Relaxed structures: ZnSe/Zn0.6875Cd0.3125S0.4375Se0.5625 on GaAs(001)

Each layer is strained to the substrate's lattice, and an alloy is one quasirandom cell.

A superlattice of the two layers (Cd6S12Se36Zn42), relaxed in r2SCAN:
96
Lattice="7.9917 0 0 0 7.9917 0 0 0 34.0298" pbc="T T T"
Zn 0.021 0.022 0.599
Zn 3.985 0.083 0.625
Zn 3.99 3.918 0.644
Zn 0.022 3.971 0.608
Se 6.006 0.016 2.02
Se 6.01 3.987 2.033
Se 1.997 0.031 2.054
Se 1.998 3.972 2.064
Zn 2.015 6.003 3.447
Zn 6.008 6.003 3.438
Zn 1.997 2 3.503
Zn 6.015 1.998 3.464
Se 0.001 2.004 4.911
Se 4.016 2.007 4.891
Se 0.012 6.003 4.872
Se 4.014 6.005 4.872
Zn 4.015 0.007 6.306
Zn 0.015 4.016 6.312
Zn 4.018 4.013 6.304
Zn 0.012 7.989 6.315
Se 2.015 0.009 7.728
Se 6.007 0.007 7.736
Se 2.018 4.008 7.729
Se 6.009 4.008 7.736
Zn 2.016 2.008 9.154
Zn 6.009 2.007 9.16
Zn 2.016 6.006 9.152
Zn 6.009 6.005 9.158
Se 0.018 2.002 10.58
Se 4.009 2.001 10.585
Se 0.017 6.003 10.572
Se 4.01 6.003 10.576
Zn 0.017 0.002 12.005
Zn 4.009 -0.001 12.01
Zn 0.017 4.007 11.995
Zn 4.008 4.008 11.999
Se 2.009 4.015 13.421
Se 6.008 4.002 13.413
Se 2.008 7.981 13.435
Se 6.01 7.984 13.429
Zn 2.004 2.008 14.822
Zn 6 2.005 14.831
Zn 2 5.99 14.883
Zn 6.008 5.983 14.857
Se 0.011 2.011 16.245
Se 3.995 2.006 16.237
Se 4.015 5.984 16.289
Se 7.986 5.977 16.307
Zn 4.031 0.023 17.67
Zn 7.956 0.029 17.674
Zn 4.027 3.969 17.701
Zn 7.96 3.961 17.731
S 5.99 0.11 18.949
S 5.978 3.868 19.002
Se 1.999 0.003 19.065
Se 2.016 3.985 19.136
Zn 5.969 1.964 20.388
Cd 5.993 6.003 20.366
Zn 2.021 1.959 20.544
Zn 1.969 6.024 20.518
S 7.939 1.965 21.687
S 4.051 1.864 21.803
S 0.059 6.008 21.83
Se 3.928 6.11 21.984
Cd 7.902 0.036 23.349
Cd 7.947 3.942 23.265
Zn 4.072 0.118 23.41
Cd 4.013 3.873 23.351
Se 2.072 0.14 24.83
S 5.894 0.023 24.931
Se 1.951 3.865 24.946
Se 6.009 3.981 25.039
Zn 5.957 6.084 26.315
Zn 6.016 1.91 26.367
Zn 1.913 1.965 26.444
Cd 2.001 6.031 26.388
S 7.947 1.944 27.743
Se 3.984 1.966 27.774
Se 4.112 6 27.923
Se 7.843 6.008 27.879
Zn 7.903 3.861 29.127
Zn 7.907 0.092 29.195
Zn 4.055 3.929 29.237
Zn 4.035 0.039 29.279
S 6.012 3.825 30.519
Se 1.951 3.96 30.543
Se 1.951 0.018 30.594
S 5.999 0.149 30.552
Cd 6.066 5.974 31.859
Zn 1.977 2.006 32.037
Zn 5.999 1.996 31.99
Zn 1.914 5.97 31.958
S 4 2.003 33.292
S 7.975 2.001 33.316
S 0.085 5.986 33.4
Se 3.913 5.988 33.357
